Relaxed structures: amorphous Y0.8Sm0.2O1.5 on GaN

The learned potential PET-MAD made the insulator by melting and quenching. DFT then relaxed each cell, the stacks only partly.

A periodic stack with two interfaces, and hydrogen caps where the channel is cut (Ga120H18N120O69Sm8Y32), relaxed in r2SCAN:
367
Lattice="9.5674 5.5237 0 -9.5674 5.5237 0 0 0 46.1219" pbc="T T T"
Ga -4.803 2.776 -0.002
Ga -4.775 8.288 -0.004
Ga -6.389 5.533 0.087
Ga 3.189 5.538 0.051
Ga 1.589 8.234 0.085
Ga -0.011 11.031 0.357
N -0.03 1.849 0.61
N -3.187 1.885 0.64
N 3.159 1.874 0.625
N -1.623 4.601 0.583
N 1.553 4.603 0.619
N 4.801 4.604 0.645
N 7.944 4.603 0.634
N -3.202 7.377 0.65
N -4.791 4.625 0.651
N -0.048 7.384 0.655
N 3.2 7.365 0.7
N 1.584 10.107 0.696
Ga -1.603 4.605 2.546
Ga -3.188 1.852 2.576
Ga -0.007 1.87 2.609
Ga 3.188 1.855 2.582
Ga -4.772 4.604 2.586
Ga 1.586 4.607 2.572
Ga 4.787 4.6 2.583
Ga 7.946 4.586 2.614
Ga -3.191 7.362 2.578
Ga -0.014 7.364 2.588
Ga 3.199 7.363 2.616
Ga 1.609 10.114 2.653
N 0 0 3.237
N -4.784 2.762 3.237
N -1.595 2.762 3.237
N 1.595 2.762 3.237
N 4.784 2.762 3.237
N -6.378 5.524 3.237
N -3.189 5.524 3.237
N 0 5.524 3.237
N 3.189 5.524 3.237
N 6.378 5.524 3.237
N -1.595 8.286 3.237
N 1.595 8.286 3.237
Ga 0 0 5.194
Ga -4.784 2.762 5.194
Ga -1.595 2.762 5.194
Ga 1.595 2.762 5.194
Ga 4.784 2.762 5.194
Ga -6.378 5.524 5.194
Ga -3.189 5.524 5.194
Ga 0 5.524 5.194
Ga 3.189 5.524 5.194
Ga 6.378 5.524 5.194
Ga -1.595 8.286 5.194
Ga 1.595 8.286 5.194
N -3.189 1.841 5.835
N 0 1.841 5.835
N 3.189 1.841 5.835
N -7.973 4.603 5.835
N -4.784 4.603 5.835
N -1.595 4.603 5.835
N 1.595 4.603 5.835
N 4.784 4.603 5.835
N 7.973 4.603 5.835
N -3.189 7.365 5.835
N 0 7.365 5.835
N 3.189 7.365 5.835
Ga -3.189 1.841 7.792
Ga 0 1.841 7.792
Ga 3.189 1.841 7.792
Ga -7.973 4.603 7.792
Ga -4.784 4.603 7.792
Ga -1.595 4.603 7.792
Ga 1.595 4.603 7.792
Ga 4.784 4.603 7.792
Ga 7.973 4.603 7.792
Ga -3.189 7.365 7.792
Ga 0 7.365 7.792
Ga 3.189 7.365 7.792
N 0 0 8.432
N -4.784 2.762 8.432
N -1.595 2.762 8.432
N 1.595 2.762 8.432
N 4.784 2.762 8.432
N -6.378 5.524 8.432
N -3.189 5.524 8.432
N 0 5.524 8.432
N 3.189 5.524 8.432
N 6.378 5.524 8.432
N -1.595 8.286 8.432
N 1.595 8.286 8.432
Ga 0 0 10.389
Ga -4.784 2.762 10.389
Ga -1.595 2.762 10.389
Ga 1.595 2.762 10.389
Ga 4.784 2.762 10.389
Ga -6.378 5.524 10.389
Ga -3.189 5.524 10.389
Ga 0 5.524 10.389
Ga 3.189 5.524 10.389
Ga 6.378 5.524 10.389
Ga -1.595 8.286 10.389
Ga 1.595 8.286 10.389
N -3.189 1.841 11.029
N 0 1.841 11.029
N 3.189 1.841 11.029
N -7.973 4.603 11.029
N -4.784 4.603 11.029
N -1.595 4.603 11.029
N 1.595 4.603 11.029
N 4.784 4.603 11.029
N 7.973 4.603 11.029
N -3.189 7.365 11.029
N 0 7.365 11.029
N 3.189 7.365 11.029
H -3.189 1.841 12.049
H 0 1.841 12.049
H 3.189 1.841 12.049
H -7.973 4.603 12.049
H -1.595 4.603 12.049
H 4.784 4.603 12.049
H -3.189 7.365 12.049
H 0 7.365 12.049
H 3.189 7.365 12.049
H -3.189 1.841 16.009
H 0 1.841 16.009
H 3.189 1.841 16.009
H -7.973 4.603 16.009
H -1.595 4.603 16.009
H 4.784 4.603 16.009
H -3.189 7.365 16.009
H 0 7.365 16.009
H 3.189 7.365 16.009
N -3.189 1.841 17.029
N 0 1.841 17.029
N 3.189 1.841 17.029
N -7.973 4.603 17.029
N -4.784 4.603 17.029
N -1.595 4.603 17.029
N 1.595 4.603 17.029
N 4.784 4.603 17.029
N 7.973 4.603 17.029
N -3.189 7.365 17.029
N 0 7.365 17.029
N 3.189 7.365 17.029
Ga 0 0 17.669
Ga -4.784 2.762 17.669
Ga -1.595 2.762 17.669
Ga 1.595 2.762 17.669
Ga 4.784 2.762 17.669
Ga -6.378 5.524 17.669
Ga -3.189 5.524 17.669
Ga 0 5.524 17.669
Ga 3.189 5.524 17.669
Ga 6.378 5.524 17.669
Ga -1.595 8.286 17.669
Ga 1.595 8.286 17.669
N 0 0 19.626
N -4.784 2.762 19.626
N -1.595 2.762 19.626
N 1.595 2.762 19.626
N 4.784 2.762 19.626
N -6.378 5.524 19.626
N -3.189 5.524 19.626
N 0 5.524 19.626
N 3.189 5.524 19.626
N 6.378 5.524 19.626
N -1.595 8.286 19.626
N 1.595 8.286 19.626
Ga -3.189 1.841 20.266
Ga 0 1.841 20.266
Ga 3.189 1.841 20.266
Ga -7.973 4.603 20.266
Ga -4.784 4.603 20.266
Ga -1.595 4.603 20.266
Ga 1.595 4.603 20.266
Ga 4.784 4.603 20.266
Ga 7.973 4.603 20.266
Ga -3.189 7.365 20.266
Ga 0 7.365 20.266
Ga 3.189 7.365 20.266
N -3.189 1.841 22.223
N 0 1.841 22.223
N 3.189 1.841 22.223
N -7.973 4.603 22.223
N -4.784 4.603 22.223
N -1.595 4.603 22.223
N 1.595 4.603 22.223
N 4.784 4.603 22.223
N 7.973 4.603 22.223
N -3.189 7.365 22.223
N 0 7.365 22.223
N 3.189 7.365 22.223
Ga 0 0 22.863
Ga -4.784 2.762 22.863
Ga -1.595 2.762 22.863
Ga 1.595 2.762 22.863
Ga 4.784 2.762 22.863
Ga -6.378 5.524 22.863
Ga -3.189 5.524 22.863
Ga 0 5.524 22.863
Ga 3.189 5.524 22.863
Ga 6.378 5.524 22.863
Ga -1.595 8.286 22.863
Ga 1.595 8.286 22.863
N 0 0 24.82
N -4.784 2.762 24.82
N -1.595 2.762 24.82
N 1.595 2.762 24.82
N 4.784 2.762 24.82
N -6.378 5.524 24.82
N -3.189 5.524 24.82
N 0 5.524 24.82
N 3.189 5.524 24.82
N 6.378 5.524 24.82
N -1.595 8.286 24.82
N 1.595 8.286 24.82
Ga -4.778 4.604 25.445
Ga -1.598 4.578 25.37
Ga 1.62 4.595 25.418
Ga 0.007 1.822 25.471
Ga 3.188 1.858 25.479
Ga -7.966 4.604 25.494
Ga 4.793 4.603 25.493
Ga 7.971 4.607 25.511
Ga -3.198 7.371 25.503
Ga -0.002 7.404 25.469
Ga 3.189 7.368 25.486
Ga 6.362 7.355 25.471
N -1.503 4.488 27.29
N 0.018 1.751 27.404
N 3.155 1.927 27.425
N -7.896 4.591 27.441
N -4.705 4.648 27.365
N 1.625 4.626 27.363
N 4.806 4.602 27.441
N 6.326 7.344 27.407
N 3.201 7.373 27.424
N -3.216 7.336 27.482
N -0.016 7.401 27.495
N -1.594 10.107 27.464
Ga 0.017 5.528 27.682
Ga -1.599 2.636 27.988
Ga -3.033 5.436 27.962
Ga -6.303 5.594 28.007
Ga -4.788 2.837 28.055
Ga 1.511 2.786 28.065
Ga 4.751 2.793 28.131
Ga 3.208 5.54 28.073
Ga 6.389 5.52 28.139
Ga 0.053 10.962 28.14
Ga -1.664 8.291 28.204
Ga 1.655 8.289 28.165
O -2.299 5.306 29.687
O -1.66 2.353 29.777
O 1.155 3.225 29.823
O -5.973 5.878 29.77
O -4.957 3.146 29.852
O 3.229 5.465 29.894
O 0.088 10.638 29.946
O 6.362 5.53 30.005
O -1.881 8.22 30.04
O 1.695 8.301 30.003
O 4.714 2.894 30.056
Sm -3.901 6.387 30.756
Sm -0.809 4.048 30.914
Y 2.86 3.664 31.063
Y -6.546 4.296 31.085
Sm 4.683 6.835 31.074
Y -1.224 0.798 31.196
Y -0.071 8.641 31.245
Y 6.19 3.937 31.565
O 0.493 5.182 32.337
O -1.449 9.957 32.298
O 4.203 4.821 32.428
O -5.166 5.666 32.42
O -0.077 2.038 32.638
O -3 7.451 32.588
O 1.394 10.033 32.636
O -2.326 4.139 32.689
O 6.493 6.682 32.687
O 3.809 8.299 32.66
O 2.758 2.498 33.462
O -0.078 7.765 33.47
Y -1.336 5.906 33.578
Y -4.395 4.142 33.771
Y -8.12 6.257 33.951
Sm 1.777 4.545 34.118
Y -4.685 7.392 34.142
Y -1.634 2.377 34.153
Y 2.016 8.424 34.179
Y 4.948 6.031 34.281
Y -1.312 9.36 34.396
O 5.98 3.9 34.551
O 2.784 6.466 34.611
O -6.263 4.948 34.879
O -3.145 5.75 34.915
O 8.84 5.933 34.908
O -3.679 2.496 35.135
O -0.459 4.395 35.085
O 0.889 9.126 35.907
O 2.273 4.232 36.272
O -4.937 7.414 36.364
O 4.906 5.733 36.451
O -1.574 8.813 36.623
O 1.411 1.119 36.7
Y -2.265 4.911 36.776
Sm 5.852 3.726 36.933
Y -6.044 5.722 36.951
O -1.574 2.829 37.065
Y 9.144 5.357 37.097
Sm 0.662 3.17 37.203
Y 6.001 7.446 37.36
Y 0.221 7.849 37.569
Y 3.192 5.388 37.815
O -4.097 4.401 37.908
O 7.197 5.663 38.111
O -0.877 5.879 38.139
O 0.389 9.659 38.744
O 1.748 6.784 38.824
O 4.645 4.053 38.886
O 4.688 6.877 39.005
O 1.627 3.941 39.094
O -6.273 5.994 39.143
Sm 3.342 2.639 40.068
Y 0.19 5.431 40.09
Y -4.476 4.894 40.169
Y 6.249 5.448 40.156
Y -7.953 4.992 40.303
Y 3.192 7.199 40.495
O -6.177 3.759 40.944
O 1.674 1.368 41.388
O -1.881 1.089 41.458
O -4.92 6.622 41.541
O 6.162 3.783 41.58
O 1.459 6.436 41.647
O -1.457 6.501 41.629
O -3.301 3.883 41.677
O 4.773 6.356 41.722
O -0.047 3.883 41.761
O 3.183 3.686 42.05
O 1.005 9.725 42.195
Y -0.155 1.816 42.444
Y -3.186 7.471 42.682
Y -3.385 2.022 42.904
Sm 0.025 7.885 42.916
Y -1.749 4.739 42.988
Y 1.602 4.762 43.128
Y -6.433 7.232 43.128
Y 4.887 4.679 43.172
Y 3.034 9.288 43.244
O -1.566 2.752 44.127
O 1.408 2.671 44.193
O -3.211 5.734 44.229
O -1.718 8.361 44.221
O -4.864 2.874 44.301
O -0.075 5.674 44.251
O 6.371 5.783 44.305
O -4.781 8.226 44.253
O 3.205 5.423 44.377
O -6.608 5.51 44.397
O 1.661 8.162 44.405
Ga -1.625 2.772 46.01
Ga -3.227 5.562 46.038
Ga -1.639 8.282 46.039
Ga 1.56 2.771 46.059
Ga -0.039 5.563 46.094
Ga 6.368 5.58 46.099

A periodic stack with two interfaces, and hydrogen caps where the channel is cut (Ga120H18N120O69Sm8Y32), relaxed in r2SCAN:
367
Lattice="9.5674 5.5237 0 -9.5674 5.5237 0 0 0 46.0773" pbc="T T T"
Ga 1.611 2.765 0.019
Ga 3.171 5.545 0.012
Ga -3.15 5.551 0.036
Ga -6.38 5.522 0.325
Ga -0.009 5.521 0.323
N -3.179 1.838 0.6
N -4.764 4.608 0.639
N 4.739 4.578 0.636
N 7.933 4.615 0.621
N 0.006 7.386 0.612
N 3.204 7.406 0.604
N 1.575 10.124 0.635
N 0.036 1.842 0.671
N -1.587 4.575 0.694
N 1.59 4.604 0.689
N -6.362 7.365 0.68
N -3.154 7.387 0.655
Ga 6.379 7.356 2.548
Ga 0.001 1.841 2.59
Ga 3.196 1.86 2.63
Ga -4.767 4.589 2.613
Ga -1.604 4.586 2.634
Ga 1.609 4.597 2.635
Ga 4.785 4.602 2.567
Ga 7.955 4.607 2.556
Ga -3.182 7.377 2.58
Ga -0.004 7.39 2.598
Ga 3.195 7.374 2.556
Ga 1.573 10.119 2.609
N 0 0 3.237
N -4.784 2.762 3.237
N -1.595 2.762 3.237
N 1.595 2.762 3.237
N 4.784 2.762 3.237
N -6.378 5.524 3.237
N -3.189 5.524 3.237
N 0 5.524 3.237
N 3.189 5.524 3.237
N 6.378 5.524 3.237
N -1.595 8.286 3.237
N 1.595 8.286 3.237
Ga 0 0 5.194
Ga -4.784 2.762 5.194
Ga -1.595 2.762 5.194
Ga 1.595 2.762 5.194
Ga 4.784 2.762 5.194
Ga -6.378 5.524 5.194
Ga -3.189 5.524 5.194
Ga 0 5.524 5.194
Ga 3.189 5.524 5.194
Ga 6.378 5.524 5.194
Ga -1.595 8.286 5.194
Ga 1.595 8.286 5.194
N -3.189 1.841 5.835
N 0 1.841 5.835
N 3.189 1.841 5.835
N -7.973 4.603 5.835
N -4.784 4.603 5.835
N -1.595 4.603 5.835
N 1.595 4.603 5.835
N 4.784 4.603 5.835
N 7.973 4.603 5.835
N -3.189 7.365 5.835
N 0 7.365 5.835
N 3.189 7.365 5.835
Ga -3.189 1.841 7.792
Ga 0 1.841 7.792
Ga 3.189 1.841 7.792
Ga -7.973 4.603 7.792
Ga -4.784 4.603 7.792
Ga -1.595 4.603 7.792
Ga 1.595 4.603 7.792
Ga 4.784 4.603 7.792
Ga 7.973 4.603 7.792
Ga -3.189 7.365 7.792
Ga 0 7.365 7.792
Ga 3.189 7.365 7.792
N 0 0 8.432
N -4.784 2.762 8.432
N -1.595 2.762 8.432
N 1.595 2.762 8.432
N 4.784 2.762 8.432
N -6.378 5.524 8.432
N -3.189 5.524 8.432
N 0 5.524 8.432
N 3.189 5.524 8.432
N 6.378 5.524 8.432
N -1.595 8.286 8.432
N 1.595 8.286 8.432
Ga 0 0 10.389
Ga -4.784 2.762 10.389
Ga -1.595 2.762 10.389
Ga 1.595 2.762 10.389
Ga 4.784 2.762 10.389
Ga -6.378 5.524 10.389
Ga -3.189 5.524 10.389
Ga 0 5.524 10.389
Ga 3.189 5.524 10.389
Ga 6.378 5.524 10.389
Ga -1.595 8.286 10.389
Ga 1.595 8.286 10.389
N -3.189 1.841 11.029
N 0 1.841 11.029
N 3.189 1.841 11.029
N -7.973 4.603 11.029
N -4.784 4.603 11.029
N -1.595 4.603 11.029
N 1.595 4.603 11.029
N 4.784 4.603 11.029
N 7.973 4.603 11.029
N -3.189 7.365 11.029
N 0 7.365 11.029
N 3.189 7.365 11.029
H -3.189 1.841 12.049
H 0 1.841 12.049
H 3.189 1.841 12.049
H -7.973 4.603 12.049
H -1.595 4.603 12.049
H 4.784 4.603 12.049
H -3.189 7.365 12.049
H 0 7.365 12.049
H 3.189 7.365 12.049
H -3.189 1.841 16.009
H 0 1.841 16.009
H 3.189 1.841 16.009
H -7.973 4.603 16.009
H -1.595 4.603 16.009
H 4.784 4.603 16.009
H -3.189 7.365 16.009
H 0 7.365 16.009
H 3.189 7.365 16.009
N -3.189 1.841 17.029
N 0 1.841 17.029
N 3.189 1.841 17.029
N -7.973 4.603 17.029
N -4.784 4.603 17.029
N -1.595 4.603 17.029
N 1.595 4.603 17.029
N 4.784 4.603 17.029
N 7.973 4.603 17.029
N -3.189 7.365 17.029
N 0 7.365 17.029
N 3.189 7.365 17.029
Ga 0 0 17.669
Ga -4.784 2.762 17.669
Ga -1.595 2.762 17.669
Ga 1.595 2.762 17.669
Ga 4.784 2.762 17.669
Ga -6.378 5.524 17.669
Ga -3.189 5.524 17.669
Ga 0 5.524 17.669
Ga 3.189 5.524 17.669
Ga 6.378 5.524 17.669
Ga -1.595 8.286 17.669
Ga 1.595 8.286 17.669
N 0 0 19.626
N -4.784 2.762 19.626
N -1.595 2.762 19.626
N 1.595 2.762 19.626
N 4.784 2.762 19.626
N -6.378 5.524 19.626
N -3.189 5.524 19.626
N 0 5.524 19.626
N 3.189 5.524 19.626
N 6.378 5.524 19.626
N -1.595 8.286 19.626
N 1.595 8.286 19.626
Ga -3.189 1.841 20.266
Ga 0 1.841 20.266
Ga 3.189 1.841 20.266
Ga -7.973 4.603 20.266
Ga -4.784 4.603 20.266
Ga -1.595 4.603 20.266
Ga 1.595 4.603 20.266
Ga 4.784 4.603 20.266
Ga 7.973 4.603 20.266
Ga -3.189 7.365 20.266
Ga 0 7.365 20.266
Ga 3.189 7.365 20.266
N -3.189 1.841 22.223
N 0 1.841 22.223
N 3.189 1.841 22.223
N -7.973 4.603 22.223
N -4.784 4.603 22.223
N -1.595 4.603 22.223
N 1.595 4.603 22.223
N 4.784 4.603 22.223
N 7.973 4.603 22.223
N -3.189 7.365 22.223
N 0 7.365 22.223
N 3.189 7.365 22.223
Ga 0 0 22.863
Ga -4.784 2.762 22.863
Ga -1.595 2.762 22.863
Ga 1.595 2.762 22.863
Ga 4.784 2.762 22.863
Ga -6.378 5.524 22.863
Ga -3.189 5.524 22.863
Ga 0 5.524 22.863
Ga 3.189 5.524 22.863
Ga 6.378 5.524 22.863
Ga -1.595 8.286 22.863
Ga 1.595 8.286 22.863
N 0 0 24.82
N -4.784 2.762 24.82
N -1.595 2.762 24.82
N 1.595 2.762 24.82
N 4.784 2.762 24.82
N -6.378 5.524 24.82
N -3.189 5.524 24.82
N 0 5.524 24.82
N 3.189 5.524 24.82
N 6.378 5.524 24.82
N -1.595 8.286 24.82
N 1.595 8.286 24.82
Ga -7.972 4.625 25.39
Ga 1.585 4.603 25.44
Ga -0.044 7.358 25.433
Ga 3.216 7.365 25.388
Ga -0.002 1.842 25.496
Ga 3.188 1.85 25.463
Ga -4.774 4.61 25.477
Ga -1.583 4.58 25.489
Ga 4.794 4.576 25.48
Ga 7.967 4.601 25.525
Ga -3.186 7.37 25.502
Ga 6.371 7.365 25.504
N 3.212 7.397 27.322
N 1.608 10.098 27.322
N 3.142 1.829 27.391
N -1.52 4.515 27.435
N 4.774 4.49 27.426
N 1.573 4.635 27.353
N -4.748 4.651 27.423
N -0.085 7.41 27.406
N 0.015 1.803 27.451
N 7.957 4.626 27.515
N -3.16 7.359 27.452
N 6.306 7.355 27.459
Ga 1.575 8.245 27.61
Ga 3.199 5.514 27.902
Ga 1.584 2.813 28.032
Ga -6.397 5.52 28.003
Ga -3.075 5.503 28.034
Ga -4.822 2.828 28.11
Ga 6.286 5.507 28.11
Ga 0.014 5.555 28.072
Ga -4.823 8.133 28.149
Ga 0.066 11.005 28.067
Ga -1.611 2.658 28.176
Ga -1.659 8.326 28.266
O 3.217 5.86 29.636
O 1.649 3.088 29.849
O -6.607 5.381 29.805
O -2.741 5.378 29.831
O 0.201 6.041 29.825
O -1.683 2.13 29.929
O -5.061 3.125 29.936
O -4.885 7.562 29.946
O 0.394 10.633 29.874
O 6.094 5.352 29.955
O -1.851 8.426 30.16
Y -4.65 5.181 30.87
Y 8.144 5.528 30.945
Sm 1.821 4.997 31.091
Y 1.846 9.238 31.112
Sm 1.866 1.387 31.211
Y 5.616 3.491 31.242
Sm 4.555 6.752 31.202
Y -1.358 6.437 31.28
Y -1.786 3.202 31.877
O 2.354 7.3 32.008
O -0.241 1.412 32.137
O 3.889 4.577 32.141
O -0.124 4.622 32.186
O -6.417 5.041 32.352
O -2.975 5.16 32.398
O -3.608 2.248 32.539
O 6.858 4.938 32.629
O 0.345 9.374 32.684
O -3.909 7.886 33.201
O 2.306 2.067 33.363
O -0.923 6.855 33.549
Y 1.468 7.904 34.066
Sm -1.636 9.076 34.107
O -1.423 2.911 34.195
Y 4.039 3.61 34.152
Y 0.263 1.515 34.267
Y 6.443 6.626 34.256
Y -0.022 4.825 34.352
Y -2.98 6.095 34.378
Y -6.365 5.682 34.517
O 1.783 5.861 34.944
O 8.293 5.624 35.107
O 2.952 9.064 35.084
O 5.121 5.134 35.294
O 0.05 8.554 35.724
O -4.57 5.379 35.813
O -2.723 7.826 35.794
O 3.645 2.331 35.884
O 0.637 3.226 35.941
O -1.49 5.255 35.921
O -8.061 6.025 35.857
O -3.568 2.235 36.171
Sm -1.543 3.056 36.699
Y -5.282 3.414 36.77
Y 0.029 10.375 37.005
Y 2.271 5.672 37.059
Y -1.032 7.127 37.079
Y 2.005 2.152 37.291
Y -4.305 7.293 37.267
Y 5.909 5.681 37.36
O 8.021 6.386 37.754
O 3.9 6.842 37.786
O 5.504 3.69 38.275
O 0.745 6.437 38.346
O -0.837 8.943 38.395
O 2.332 4.071 38.478
O 1.714 9.911 38.554
O -2.611 6.823 38.662
O -1.324 3.651 38.856
O -4.723 3.922 38.861
O -5.88 7.15 38.894
O 0.764 1.698 39.214
O 6.015 5.835 39.627
Sm -2.96 4.932 39.708
Y 0.859 8.174 39.678
Y -1.544 1.464 39.918
Y 3.999 3.677 39.908
Y -2.328 9 39.91
Y 0.642 3.791 39.983
Y -7.243 5.815 40.038
Sm 4.365 7.48 39.981
O 2.518 8.169 41.125
O -0.753 8.061 41.168
O 8.097 5.246 41.327
O -3.485 2.307 41.406
O 2.307 3.117 41.356
O -0.774 3.054 41.459
O 5.584 3.348 41.523
O 3.904 5.658 41.625
O -3.185 5.517 41.745
O -8.234 5.504 41.864
Y 6.111 5.623 42.147
Y 0.041 9.449 42.83
Sm 0.433 1.82 42.953
Y -2.844 3.721 43.027
Y -3.051 7.291 43.032
Y 3.189 7.417 43.117
Y 3.453 3.85 43.15
O -4.718 2.918 44.141
O 5.924 5.437 44.205
O -4.756 8.028 44.24
O -1.501 8.339 44.154
O 1.572 8.408 44.162
O -1.335 2.783 44.257
O 1.862 2.837 44.304
O -2.913 5.523 44.345
O 2.855 5.611 44.295
O 9.472 5.572 44.27
Ga -1.551 2.728 46.05
Ga -4.742 2.771 45.98
Ga 6.323 5.509 45.957
Ga -1.596 8.325 45.975
Ga 1.598 8.298 45.986
Ga 9.519 5.542 46.061
Ga -4.755 8.258 46.054
